Relaxed structures from a DFT study of an O vacancy in a stack of amorphous HfO2 between Ti3AlC(001) electrodes

They can include metastable forms and reference structures, such as a clean host or a free molecule. Learned potentials proposed many of the starting structures, and made any amorphous part.

A periodic cell (Al24C16Hf63O125Ti56, net moment 1.4 μB), relaxed in r2SCAN:
284
Lattice="11.7866 0 0 0 11.7866 0 0.6227 -0.4848 26.7096" pbc="T T T"
Al 4.335 2.217 0.044
Al 4.512 8.018 0.12
Al 1.596 10.882 0.055
Al 7.325 5.195 0.186
Ti 11.812 6.684 1.787
Ti 8.898 9.638 1.757
Ti 5.917 0.731 1.906
Ti 8.913 0.851 1.891
Ti 2.928 3.716 1.861
Ti 11.794 3.724 1.911
C 10.326 5.216 1.938
Ti 8.934 6.738 1.919
Ti 2.971 0.719 2.043
C 1.503 2.223 1.987
C 7.37 2.242 2.029
C 4.443 5.16 2.006
Ti 2.932 6.576 1.989
C 1.512 8.109 2.049
C 7.428 8.138 1.95
Ti 0.054 9.611 1.971
Ti 5.954 9.596 1.979
C 4.445 11.037 1.973
C 10.353 11.097 1.962
Ti 5.877 3.665 2.115
Ti 8.83 3.758 2.103
Ti 0.069 0.731 2.185
Ti 5.943 6.638 2.167
Ti 3.033 9.522 2.176
Ti 10.49 5.254 4.044
Al 10.369 8.14 4.032
Ti 7.507 8.275 4.038
Ti 7.378 2.085 4.108
Al 4.455 2.187 4.093
Al 10.332 2.251 4.075
Ti 1.567 2.353 4.062
Al 1.492 5.147 4.078
Ti 4.312 5.066 4.096
Al 7.434 5.155 4.078
Ti 1.423 7.95 4.103
Al 4.476 8.086 4.083
Al 1.515 11.038 4.095
Ti 10.214 11.026 4.065
Ti 4.604 11.099 4.089
Al 7.417 11.078 4.069
Ti 5.954 6.619 5.963
Ti 8.918 6.669 6.036
Ti 3.031 9.539 6.028
Ti 2.998 0.728 6.123
Ti 11.771 0.804 6.053
C 1.52 2.208 6.098
Ti 8.935 3.648 6.126
Ti 5.937 3.652 6.14
C 10.37 5.178 6.117
C 7.407 8.109 6.112
Ti 11.81 9.57 6.105
C 10.354 11.077 6.147
C 7.406 2.204 6.192
C 4.481 5.135 6.189
Ti 2.974 6.566 6.195
C 1.532 8.104 6.181
Ti 5.974 9.608 6.238
C 4.459 11.027 6.195
Ti 5.926 0.725 6.322
Ti 8.851 0.724 6.349
Ti 3.061 3.604 6.327
Ti 11.87 3.723 6.293
Ti 8.849 9.624 6.292
Ti 11.864 6.623 6.365
Al 7.445 5.215 7.933
Al 1.479 11.083 7.942
Al 4.554 7.955 7.973
Al 1.68 5.12 8.098
Al 10.311 8.092 8.055
Al 4.424 2.024 8.207
Ti 1.511 2.081 8.151
Al 10.38 2.236 8.201
Ti 10.163 5.222 8.19
Ti 7.425 7.912 8.201
Ti 1.759 8.459 8.21
Al 7.325 11.096 8.248
Ti 7.403 2.433 8.276
Ti 4.837 5.057 8.285
Ti 4.216 10.929 8.323
Ti 10.407 10.922 8.262
O 4.128 1.113 9.924
O 1.641 5.288 9.925
O 10.582 2.561 10.033
Hf 11.925 6.881 9.959
O 6.762 11.164 9.987
O 1.309 2.231 10.087
O 10.667 5.275 10.086
Hf 3.391 6.588 10.19
O 4.242 10.099 10.178
O 10.241 10.744 10.242
O 7.32 2.407 10.279
O 7.439 8.069 10.261
O 4.753 4.954 10.564
O 1.866 8.05 10.603
Hf 11.308 0.648 10.843
Hf 6.611 6.127 10.792
Hf 9.379 8.92 10.786
Hf 12.035 3.911 10.853
O 1.417 11.572 10.933
Hf 5.984 0.998 11.011
Hf 5.974 9.498 11.113
O 5.029 7.502 11.168
Hf 2.526 9.939 11.195
Hf 2.717 1.564 11.444
O 8.277 5.14 11.459
O 10.97 7.895 11.466
O 9.596 1.258 11.804
Hf 8.647 3.032 11.761
O 0.382 5.796 12.02
O 4.558 2.428 12.091
O 2.148 3.582 12.117
O 8.143 10.033 12.054
O 5.515 11.173 12.231
O 10.543 3.879 12.37
Hf 4.093 4.351 12.519
Hf 10.069 5.956 12.519
O 3.08 6.32 12.524
O 8.762 7.548 12.539
O 7.244 1.167 12.633
O 0.826 1.579 12.593
O 3.039 -0.081 12.729
O 3.777 9.208 12.719
O 11.065 11.348 12.689
O 1.196 9.507 12.877
Hf 9.065 -0.215 13.034
Hf 1.126 7.472 12.963
O 6.246 8.59 12.961
O 5.733 5.586 13.06
O 7.65 3.491 13.431
Hf 4.622 7.484 13.465
Hf 1.097 11.466 13.583
Hf 7.958 8.661 13.968
Hf 4.61 10.808 13.994
Hf 1.148 3.055 14.059
O 11.259 6.988 14.062
O 9.652 9.86 14.247
O 3.107 3.992 14.463
O 9.26 5.459 14.46
O 8.825 1.004 14.597
Hf 6.901 1.839 14.554
O 6.919 10.545 14.592
O 4.954 0.931 14.749
O 2.179 7.538 14.706
Hf 7.082 4.978 14.751
O 2.161 1.537 14.914
O 11.329 2.352 14.881
O 5.622 3.435 14.959
O 7.021 7.13 15.036
O 4.684 8.946 15.158
O 2.712 10.7 15.173
O 4.458 6.468 15.345
O 0.817 4.863 15.354
O 11.974 11.229 15.39
Hf 10.796 5.85 15.742
Hf 3.932 2.497 15.757
O 8.209 3.146 15.906
Hf 2.692 5.638 15.895
Hf 10.677 9.755 15.954
Hf 9.923 1.856 16.098
Hf 2.833 8.869 16.101
O 8.659 8.919 16.351
O 6.902 0.866 16.506
Hf 7.577 10.736 16.465
O 9.568 11.442 16.532
O 11.147 7.755 16.647
Hf 5.853 7.536 16.699
O 6.747 5.104 16.811
Hf 1.663 0.058 16.884
O 10.545 3.748 16.994
O 3.578 4.292 17.013
O 9.326 6.094 17.168
O 1.282 9.753 17.182
O 2.23 2.079 17.314
O 2.08 7.078 17.298
O 6.164 9.604 17.279
O 3.722 -0.147 17.566
O 11.49 1.051 17.58
O 5.001 2.348 17.593
Hf 8.574 4.263 17.619
O 3.929 8.737 17.854
O 4.827 6.392 17.956
O 10.464 9.709 18.105
O 9.024 1.794 18.154
Hf 9.199 7.909 18.159
Hf 0.501 2.99 18.303
O 7.216 7.358 18.289
Hf 6.923 1.461 18.397
Hf 5.186 4.408 18.405
Hf 0.527 8.25 18.417
Hf 9.905 -0.11 18.566
O 7.861 11.33 18.569
Hf 4.906 10.368 18.724
O 7.086 3.453 18.844
O 12.173 4.886 18.819
O 1.767 0.125 19.039
Hf 3.459 1.524 18.968
Hf 3.387 7.123 19.247
O 5.416 0.537 19.531
O 9.167 4.803 19.533
O 10.77 7.35 19.469
O 1.978 2.805 19.743
O 3.581 5.205 19.748
O 11.113 2.752 19.947
O 1.578 7.446 19.894
O 8.518 8.656 19.961
O 0.482 9.668 20.024
O 4.732 2.985 20.054
O 6.155 5.352 20.159
O 6.203 9.65 20.183
Hf 6.761 7.427 20.292
O 3.58 10.029 20.277
Hf 10.973 4.954 20.403
O 9.579 -0.223 20.598
O 4.718 7.662 20.674
O 8.048 2.102 20.943
Hf 1.796 10.997 20.885
Hf 7.801 4.144 20.96
O 3.264 0.946 21.053
Hf 10.005 1.73 21.243
Hf 8.053 10.137 21.263
Hf 11.461 8.319 21.388
Hf 4.489 4.814 21.504
O 8.066 6.287 21.467
O 0.529 0.815 21.561
Hf 5.149 1.563 21.577
Hf 1.726 2.492 21.706
O 11.198 6.294 21.891
Hf 4.81 9.513 21.92
O 6.068 -0.36 22.075
O 6.108 3.433 22.168
O 12.235 4.027 22.247
O 9.769 9.006 22.226
O 6.847 8.508 22.263
O 3.53 3.19 22.369
O 1.233 7.795 22.519
O 2.995 5.712 22.585
O 0.604 10.243 22.589
O 3.145 10.618 22.731
O 5.612 6.07 22.819
O 10.566 1.84 23.131
O 8.313 10.784 23.198
Hf 1.04 5.891 23.325
Hf 7.431 6.716 23.297
O 3.945 8.322 23.32
O 8.228 4.549 23.403
O 2.027 1.53 23.614
Hf 10.244 3.893 23.559
Hf 12.026 0.291 23.683
O 4.982 1.465 23.668
Hf 1.957 9.077 23.882
Hf 6.845 -0.05 24.138
Hf 6.646 3.468 24.225
Hf 4.08 6.5 24.234
Hf 9.619 9.38 24.26
Hf 3.554 0.014 24.527
O 11.227 5.336 24.53
O 7.63 1.78 24.582
Hf 3.366 2.997 24.576
O 4.822 4.462 24.591
O 5.227 10.617 24.567
O 8.45 7.729 24.66
O 11.341 8.376 24.731
O 10.629 11.043 24.661
O 2.04 4.508 24.774
O 2.119 7.126 24.754
O 1.658 10.961 24.9
O 10.139 3.153 25.386
O 11.936 1.135 25.616
Ti 10.859 4.739 26.523
Al 11.174 7.841 26.493
Ti 7.936 1.883 26.65
Al 2.017 4.625 26.641
Ti 5.287 4.709 26.624
Ti 7.883 7.541 26.565
Ti 5.087 10.322 26.583
Ti 11.136 11.054 26.616
Ti 1.776 1.533 26.657
Al 10.776 2.017 26.7
Ti 2.378 7.663 26.677
Al 8.015 10.615 26.675

A periodic cell (Al24C16Hf63O125Ti56), relaxed in HSE06:
284
Lattice="11.7866 0 0 0 11.7866 0 0.6227 -0.4848 26.7096" pbc="T T T"
Ti 7.376 2.354 -0.002
Al 1.468 5.093 0.017
Ti 4.773 5.235 0.006
Ti 1.816 8.145 0.034
Al 4.38 2.159 0.108
Al 10.204 2.449 0.059
Al 1.654 10.853 0.086
Al 4.527 7.989 0.233
Al 7.403 5.147 0.291
Ti 8.928 9.612 1.733
Ti 0.075 6.634 1.833
Ti 5.959 0.683 1.874
Ti 8.931 0.807 1.925
Ti 2.96 3.686 1.861
Ti 11.83 3.686 1.947
C 1.53 2.19 2.013
C 10.359 5.178 1.963
Ti 8.992 6.717 1.962
C 7.469 8.105 1.967
Ti 0.097 9.582 2.001
Ti 6.003 9.585 1.976
C 4.475 11.005 2
C 10.384 11.057 1.992
Ti 3.001 0.693 2.067
C 7.4 2.207 2.062
Ti 5.91 3.625 2.147
Ti 8.875 3.71 2.139
C 4.483 5.123 2.052
Ti 2.975 6.552 2.063
C 1.545 8.072 2.094
Ti 0.081 0.713 2.239
Ti 5.984 6.617 2.235
Ti 3.055 9.509 2.225
Al 10.396 8.121 4.046
Ti 7.546 8.28 4.034
Ti 7.366 2.047 4.118
Al 4.479 2.166 4.1
Al 10.348 2.226 4.088
Ti 1.617 2.336 4.074
Ti 4.324 5.024 4.11
Al 1.512 5.116 4.095
Al 7.463 5.12 4.089
Ti 10.531 5.253 4.053
Ti 1.427 7.918 4.125
Al 4.505 8.075 4.093
Al 1.529 11.026 4.104
Ti 10.227 10.981 4.072
Ti 4.649 11.113 4.088
Al 7.44 11.063 4.069
Ti 5.965 6.606 5.931
Ti 11.787 0.799 6.028
Ti 8.924 6.659 6.014
Ti 3.046 9.531 5.992
Ti 3.013 0.728 6.119
C 1.53 2.201 6.097
Ti 5.94 3.637 6.136
Ti 8.948 3.634 6.103
C 10.378 5.178 6.104
C 7.413 8.104 6.085
Ti 11.822 9.567 6.106
C 10.365 11.074 6.129
C 7.412 2.196 6.179
C 4.487 5.127 6.183
Ti 2.974 6.55 6.173
C 1.546 8.102 6.18
Ti 5.99 9.612 6.214
C 4.466 11.02 6.169
Ti 5.931 0.723 6.329
Ti 8.863 0.724 6.331
Ti 3.074 3.59 6.343
Ti 11.873 3.712 6.284
Ti 8.853 9.627 6.288
Ti 11.874 6.617 6.378
Al 7.444 5.214 7.89
Al 4.561 7.937 7.928
Al 1.49 11.087 7.917
Al 10.284 8.097 8.011
Ti 1.502 2.089 8.14
Al 1.677 5.119 8.073
Al 4.412 2.017 8.192
Al 10.385 2.244 8.172
Ti 7.413 2.428 8.244
Ti 10.167 5.221 8.152
Ti 7.406 7.911 8.15
Ti 1.788 8.478 8.177
Ti 10.406 10.95 8.228
Al 7.33 11.103 8.217
Ti 4.841 5.064 8.264
Ti 4.215 10.902 8.268
O 4.095 1.175 9.919
O 1.619 5.316 9.892
Hf 11.907 6.92 9.905
O 6.721 11.197 9.937
O 10.553 2.598 10.014
O 10.65 5.309 10.032
O 1.284 2.276 10.067
O 4.194 10.119 10.111
O 7.304 2.421 10.223
Hf 3.372 6.604 10.155
O 7.395 8.102 10.194
O 10.208 10.79 10.186
O 1.845 8.08 10.528
O 4.714 4.98 10.563
Hf 6.543 6.166 10.743
Hf 9.318 8.966 10.737
Hf 11.254 0.684 10.824
Hf 12.014 3.961 10.829
O 1.36 -0.183 10.907
Hf 5.944 1.027 10.969
Hf 5.929 9.543 11.035
O 4.985 7.543 11.123
Hf 2.481 9.967 11.14
Hf 2.673 1.6 11.437
O 8.238 5.22 11.389
O 10.903 7.92 11.381
Hf 8.641 3.118 11.668
O 9.556 1.33 11.802
O 0.351 5.866 11.95
O 8.101 10.098 11.994
O 4.5 2.466 12.085
O 2.097 3.617 12.123
O 5.42 11.203 12.15
O 10.503 3.965 12.322
Hf 10.021 6.052 12.431
O 3.045 6.361 12.538
O 8.71 7.644 12.468
O 7.172 1.144 12.602
O 0.822 1.596 12.599
Hf 4.046 4.371 12.56
O 10.992 11.387 12.649
O 2.968 -0.055 12.716
O 3.699 9.225 12.684
O 1.133 9.524 12.794
O 6.185 8.678 12.88
Hf 8.97 -0.143 13.007
O 5.678 5.651 13.011
Hf 1.092 7.496 12.952
O 7.548 3.518 13.282
Hf 4.606 7.546 13.444
Hf 1.018 11.45 13.52
Hf 7.878 8.742 13.904
O 11.175 7.04 13.973
Hf 4.559 10.855 13.952
Hf 1.089 3.086 14.072
O 9.548 9.954 14.229
O 9.127 5.572 14.351
Hf 6.79 1.899 14.485
O 3.021 4.034 14.467
O 6.854 10.612 14.525
O 8.716 1.06 14.59
Hf 7.03 5.035 14.607
O 4.857 0.983 14.724
O 2.04 7.601 14.737
O 11.267 2.326 14.782
O 5.495 3.506 14.838
O 6.878 7.228 14.918
O 2.099 1.603 15.051
O 4.636 9.008 15.098
O 0.73 4.95 15.248
O 2.714 10.744 15.185
O 11.997 11.146 15.347
O 4.314 6.576 15.359
Hf 10.671 5.902 15.661
Hf 3.87 2.568 15.777
O 7.995 3.245 15.754
Hf 2.571 5.688 15.876
Hf 10.588 9.824 15.933
Hf 9.823 2.004 16.008
Hf 2.831 8.891 16.095
O 8.602 8.992 16.329
O 6.783 0.937 16.444
Hf 7.557 10.854 16.399
O 9.555 -0.263 16.513
O 10.263 4.022 16.582
O 6.681 5.297 16.645
O 11.129 7.856 16.624
Hf 5.807 7.517 16.683
Hf 1.677 0.107 16.809
O 3.495 4.333 16.987
O 9.242 6.262 17.109
O 6.162 9.661 17.208
O 2.026 7.106 17.33
O 1.389 9.826 17.279
O 11.511 1.057 17.407
Hf 8.432 4.417 17.424
O 2.214 2.051 17.5
O 4.908 2.38 17.627
O 3.641 -0.186 17.684
O 3.985 8.686 17.824
O 8.949 1.955 17.966
O 4.779 6.371 17.986
Hf 9.132 8.03 18.113
O 10.466 9.78 18.106
O 7.158 7.411 18.285
Hf 6.886 1.508 18.353
Hf 5.025 4.409 18.439
Hf 0.487 8.369 18.403
O 7.831 11.447 18.45
Hf 9.887 0.067 18.574
O 6.984 3.541 18.693
Hf 4.947 10.338 18.697
Hf 0.493 2.345 18.858
Hf 3.498 1.469 19.067
O 1.632 0.286 19.19
O 11.828 4.251 19.15
Hf 3.352 7.123 19.267
O 9.032 4.797 19.369
O 10.73 7.265 19.372
O 5.424 0.498 19.494
O 3.553 5.195 19.814
O 10.756 1.504 19.938
O 1.498 7.429 19.873
O 8.535 8.562 20.008
O 2.042 2.721 20.062
O 4.795 2.983 20.128
O 0.48 9.668 20.103
O 6.112 5.331 20.157
Hf 10.725 5.378 20.229
O 6.226 9.572 20.154
Hf 6.775 7.372 20.286
O 3.592 9.966 20.261
O 9.425 11.248 20.477
O 7.608 1.863 20.692
Hf 7.678 4.015 20.694
O 4.728 7.608 20.687
Hf 1.876 10.97 20.949
O 3.465 0.87 21.139
Hf 8.024 10.041 21.323
O 8.108 6.123 21.41
Hf 9.464 1.247 21.54
Hf 5.36 1.513 21.567
Hf 4.547 4.789 21.574
Hf 11.599 8.391 21.555
O 0.904 0.715 21.864
O 11.293 6.281 21.937
Hf 4.851 9.445 21.898
Hf 1.927 2.449 22.03
O 6.112 11.201 22.102
O 6.288 3.471 22.235
O 6.914 8.428 22.269
O 9.769 9.008 22.391
O 3.741 3.149 22.538
O 0.599 3.879 22.607
O 1.355 7.727 22.603
O 0.664 10.09 22.637
O 3.085 5.665 22.665
O 8.486 -0.212 22.781
O 3.242 10.539 22.77
O 5.715 6.022 22.874
O 10.638 1.7 23.1
Hf 7.563 6.629 23.278
Hf 1.12 5.832 23.448
O 4.081 8.261 23.374
O 5.175 1.315 23.648
Hf 10.428 3.76 23.551
O 8.451 4.695 23.686
Hf 12.122 0.205 23.805
O 2.198 1.539 23.949
Hf 2.163 9.028 23.922
Hf 6.95 0.024 24.098
Hf 6.874 3.616 24.289
Hf 4.18 6.443 24.318
Hf 9.782 9.171 24.429
Hf 3.712 -0.023 24.605
O 11.317 5.26 24.616
O 7.691 1.849 24.662
O 4.998 4.45 24.691
O 8.417 7.68 24.728
O 5.389 10.608 24.68
O 10.724 10.891 24.704
Hf 3.54 3.02 24.779
O 2.232 7.114 24.829
O 11.353 8.117 24.84
O 2.247 4.571 24.885
O 1.786 10.891 24.896
O 10.295 3.077 25.391
O 11.961 1.011 25.701
Ti 10.911 4.66 26.557
Ti 7.87 7.441 26.611
Al 11.221 7.69 26.628
Ti 5.107 10.246 26.625
Al 8.09 10.609 26.62
Ti 1.802 1.519 26.704
Ti 11.156 11.006 26.682

A periodic cell (Al24C16Hf63O125Ti56), relaxed in HSE06:
284
Lattice="11.7866 0 0 0 11.7866 0 0.6227 -0.4848 26.7096" pbc="T T T"
Ti 1.166 2.005 0.001
Ti 7.347 2.306 0.013
Al 1.468 5.09 0.023
Ti 4.769 5.223 -0.001
Ti 1.803 8.143 0.032
Al 7.432 11.082 0.042
Al 4.377 2.138 0.105
Al 10.192 2.452 0.062
Al 1.629 10.851 0.098
Al 4.521 7.986 0.229
Al 7.401 5.139 0.264
Ti 0.046 6.66 1.819
Ti 8.933 9.591 1.768
Ti 5.923 0.707 1.936
Ti 8.927 0.816 1.949
Ti 2.962 3.673 1.867
Ti 11.825 3.695 1.949
C 1.518 2.193 2.02
C 4.473 5.122 2.05
C 10.351 5.184 1.964
Ti 8.975 6.714 1.952
C 7.455 8.104 1.973
Ti 0.083 9.583 1.996
Ti 5.981 9.576 2.013
C 4.458 11.003 2.013
C 10.37 11.057 2.002
Ti 2.977 0.686 2.086
C 7.395 2.211 2.076
Ti 8.869 3.715 2.135
Ti 2.959 6.547 2.057
C 1.532 8.073 2.093
Ti 0.068 0.713 2.239
Ti 5.912 3.634 2.155
Ti 5.978 6.611 2.228
Ti 3.04 9.503 2.237
Al 10.384 8.12 4.049
Ti 7.538 8.27 4.041
Ti 7.365 2.054 4.129
Al 4.467 2.17 4.109
Al 10.343 2.235 4.094
Ti 1.602 2.336 4.081
Ti 4.316 5.028 4.112
Al 1.501 5.118 4.095
Al 7.459 5.124 4.093
Ti 10.518 5.255 4.056
Ti 1.413 7.918 4.125
Al 4.492 8.066 4.098
Al 1.512 11.025 4.112
Ti 10.221 10.985 4.083
Ti 4.626 11.107 4.101
Al 7.427 11.061 4.085
Ti 5.956 6.605 5.938
Ti 11.775 0.801 6.036
Ti 8.915 6.657 6.024
Ti 3.036 9.529 6
Ti 3 0.727 6.127
C 1.52 2.202 6.103
Ti 5.934 3.642 6.14
Ti 8.94 3.634 6.117
C 10.37 5.178 6.108
C 7.405 8.104 6.091
Ti 11.813 9.568 6.113
C 10.356 11.075 6.138
C 7.402 2.197 6.19
C 4.477 5.126 6.185
Ti 2.965 6.55 6.177
C 1.535 8.101 6.182
Ti 5.98 9.61 6.22
C 4.455 11.02 6.18
Ti 5.919 0.724 6.333
Ti 8.853 0.724 6.338
Ti 3.066 3.589 6.347
Ti 11.865 3.714 6.293
Ti 8.846 9.625 6.294
Ti 11.865 6.618 6.382
Al 7.437 5.213 7.899
Al 4.555 7.936 7.933
Al 1.48 11.086 7.924
Al 10.278 8.099 8.018
Ti 1.492 2.088 8.145
Al 1.671 5.121 8.076
Al 4.405 2.015 8.2
Al 10.374 2.245 8.182
Ti 10.163 5.221 8.16
Ti 7.4 7.912 8.156
Ti 1.782 8.478 8.181
Ti 10.396 10.954 8.236
Al 7.321 11.104 8.222
Ti 7.402 2.425 8.254
Ti 4.831 5.06 8.267
Ti 4.202 10.904 8.276
O 4.088 1.16 9.925
O 1.617 5.316 9.895
Hf 11.904 6.922 9.908
O 6.717 11.199 9.944
O 10.535 2.608 10.029
O 10.644 5.314 10.043
O 1.269 2.267 10.075
O 4.187 10.109 10.116
O 7.304 2.414 10.239
Hf 3.369 6.603 10.157
O 7.395 8.098 10.2
O 10.201 10.793 10.196
O 1.843 8.078 10.539
O 4.708 4.974 10.563
Hf 6.542 6.162 10.737
Hf 9.319 8.967 10.739
Hf 11.247 0.687 10.833
Hf 12.017 3.963 10.829
O 1.352 -0.188 10.916
Hf 5.94 1.026 10.986
Hf 5.928 9.539 11.027
O 4.986 7.535 11.129
Hf 2.478 9.965 11.149
Hf 2.668 1.59 11.438
O 8.239 5.225 11.399
O 10.903 7.922 11.386
Hf 8.663 3.131 11.654
O 9.549 1.333 11.818
O 0.358 5.87 11.952
O 8.101 10.093 12.002
O 4.496 2.458 12.087
O 2.094 3.612 12.121
O 5.408 11.19 12.15
O 10.517 3.97 12.331
Hf 10.03 6.058 12.432
Hf 4.041 4.369 12.549
O 3.047 6.354 12.545
O 8.713 7.643 12.473
O 7.157 1.111 12.628
O 0.814 1.593 12.601
O 2.963 -0.062 12.721
O 3.685 9.21 12.699
O 10.985 11.385 12.657
O 1.126 9.522 12.801
O 6.179 8.685 12.878
Hf 8.963 -0.144 13.015
O 5.68 5.638 13.008
Hf 1.102 7.496 12.955
O 7.569 3.497 13.283
Hf 4.613 7.539 13.446
Hf 1.012 11.448 13.523
Hf 7.872 8.741 13.898
O 11.181 7.038 13.978
Hf 4.563 10.844 13.956
Hf 1.087 3.078 14.069
O 9.54 9.952 14.245
O 9.133 5.565 14.354
Hf 6.798 1.888 14.498
O 3.024 4.027 14.466
O 6.848 10.605 14.54
O 8.719 1.041 14.613
Hf 7.038 5.027 14.586
O 4.863 0.973 14.735
O 2.04 7.593 14.746
O 11.263 2.328 14.788
O 5.508 3.498 14.843
O 6.873 7.227 14.903
O 2.098 1.593 15.037
O 4.644 9 15.103
O 2.726 10.734 15.198
O 0.732 4.939 15.256
O 4.315 6.573 15.363
O 12.003 11.122 15.351
Hf 10.677 5.899 15.661
Hf 3.874 2.558 15.772
O 8.001 3.23 15.77
Hf 2.575 5.679 15.874
Hf 10.585 9.813 15.938
Hf 9.83 1.996 16.023
Hf 2.846 8.875 16.1
O 8.606 8.985 16.352
Hf 7.56 10.841 16.409
O 9.563 -0.272 16.538
O 6.791 0.926 16.468
O 10.264 4.017 16.597
O 6.697 5.313 16.619
O 11.139 7.86 16.628
Hf 5.819 7.495 16.686
Hf 1.692 0.079 16.808
O 3.49 4.324 16.991
O 9.25 6.269 17.103
O 6.173 9.651 17.226
O 2.031 7.097 17.336
O 1.404 9.816 17.283
O 11.529 1.047 17.384
Hf 8.425 4.434 17.415
O 2.254 2.044 17.467
O 4.918 2.374 17.629
O 3.667 -0.199 17.69
O 3.993 8.674 17.835
O 8.967 1.926 17.995
O 4.781 6.352 17.987
Hf 9.124 8.019 18.135
O 10.463 9.779 18.133
O 7.154 7.394 18.295
Hf 6.904 1.505 18.367
Hf 0.492 8.368 18.4
Hf 5.009 4.389 18.453
O 7.86 11.43 18.471
Hf 9.894 0.037 18.585
Hf 0.578 2.404 18.745
O 6.988 3.549 18.692
Hf 4.958 10.322 18.716
Hf 3.525 1.445 19.071
O 11.863 4.287 19.078
O 1.655 0.291 19.167
Hf 3.348 7.107 19.263
O 9.017 4.843 19.357
O 10.737 7.268 19.386
O 5.448 0.495 19.505
O 10.858 1.548 19.846
O 3.54 5.181 19.817
O 1.495 7.431 19.879
O 2.055 2.724 20.037
O 8.516 8.55 20.016
O 4.801 2.971 20.132
O 0.489 9.68 20.083
O 6.088 5.335 20.157
Hf 10.742 5.352 20.202
O 6.219 9.576 20.194
Hf 6.754 7.371 20.304
O 3.594 9.978 20.276
O 9.335 11.403 20.627
O 7.681 1.929 20.718
Hf 7.665 4.064 20.697
O 4.704 7.618 20.686
Hf 1.871 10.974 20.953
O 3.459 0.868 21.144
Hf 9.629 1.504 21.36
O 8.076 6.107 21.434
Hf 8.041 9.994 21.385
Hf 11.638 8.34 21.516
Hf 5.359 1.502 21.607
Hf 4.536 4.773 21.582
O 0.853 0.727 21.847
O 11.337 6.213 21.909
Hf 4.843 9.444 21.92
Hf 1.924 2.437 22.012
O 6.183 11.292 22.099
O 6.276 3.46 22.24
O 6.872 8.381 22.267
O 9.838 8.878 22.295
O 3.733 3.134 22.538
O 0.6 3.839 22.639
O 1.37 7.702 22.598
O 0.676 10.09 22.617
O 3.072 5.644 22.663
O 3.234 10.542 22.774
O 5.683 6.014 22.872
O 10.536 1.696 23.086
Hf 7.53 6.6 23.31
O 8.367 10.705 23.299
Hf 1.125 5.819 23.444
O 4.055 8.248 23.37
Hf 10.419 3.802 23.575
O 5.138 1.31 23.675
O 8.426 4.632 23.663
Hf 12.112 0.199 23.803
O 2.185 1.52 23.921
Hf 2.127 9.017 23.924
Hf 6.889 -0.089 24.212
Hf 6.853 3.528 24.301
Hf 4.162 6.427 24.323
Hf 9.676 9.261 24.319
Hf 3.67 -0.023 24.629
O 7.699 1.761 24.643
O 11.304 5.295 24.616
O 4.995 4.427 24.687
O 8.385 7.715 24.712
O 5.312 10.54 24.652
O 10.717 10.909 24.713
Hf 3.528 3.003 24.777
O 2.214 7.106 24.833
O 11.319 8.205 24.779
O 2.249 4.568 24.89
O 1.758 10.882 24.896
O 10.33 3.09 25.385
O 11.954 1.019 25.698
Al 11.197 7.744 26.546
Ti 10.917 4.674 26.563
Ti 7.871 7.471 26.611
Ti 5.123 10.258 26.648
Ti 11.112 10.999 26.681
